Rb2K2SeS4 (Cmm2)

Rb2K2SeS4 was derived from Rb4SeS4 (P-43m; itself a randomly generated crystal) by replacing 50% of the Rb by K in an ordered pattern.

How was it computed?
PBE: plane-wave DFT (VASP), gave the structure
HSE06@PBE: hybrid DFT (GPAW), at the PBE geometry
MACE-MPA-0: machine-learned potential, relaxed for itself

Computing times, on virtual CPUs of a shared server
Method | k-points | One run
PBE (VASP) | 4×4×4 | not given
r2SCAN+D3(BJ) (GPAW) | 4×4×4 | 3.2 min on 4 CPUs
HSE06@PBE (GPAW) | 2×2×2 | 55 s on 2 CPUs
MACE-MPA-0 | n/a | under 1 s on 1 CPU
One run is the wall time to compute the 9-atom cell from scratch, at fixed geometry with those k-points, plus any analysis of its bands, orbitals and charges, which differs between methods.

The formation energy's elemental references include the S8 molecule.

What does the calculation predict?
Band gap (eV): PBE gives 1.41, HSE06@PBE gives 1.81
Formation energy (eV/atom): PBE gives −0.674, MACE-MPA-0 gives −0.673
Volume per atom (Å³): PBE gives 33.49, MACE-MPA-0 gives 34.06
Harmonic-mean electron mass (m_e): PBE gives 1.759

In PBE the gap is direct; the valence edge is mainly S p; the conduction edge is mainly S p and Se p.

What is known of its stability?
At 0 K, MACE-MPA-0 finds almost no stiffness against one strain. Its PBE energy of mixing from Rb4SeS4 and K4SeS4 in the P-43m structure is +3 meV/atom.

Where are the atoms?
The crystal is orthorhombic (Cmm2). Its primitive cell in fractional coordinates:
a, b, c = 6.688, 6.688, 6.739 Å; α, β, γ = 90°, 90°, 88.98°
S 0.2806 0.7194 0.7136
S 0.7006 0.7006 0.2975
S 0.7194 0.2806 0.7136
S 0.2994 0.2994 0.2975
Se 0.5 0.5 0.5061
Rb 0.2119 0.7881 0.2139
Rb 0.7881 0.2119 0.2139
K 0.7778 0.7778 0.7719
K 0.2222 0.2222 0.7719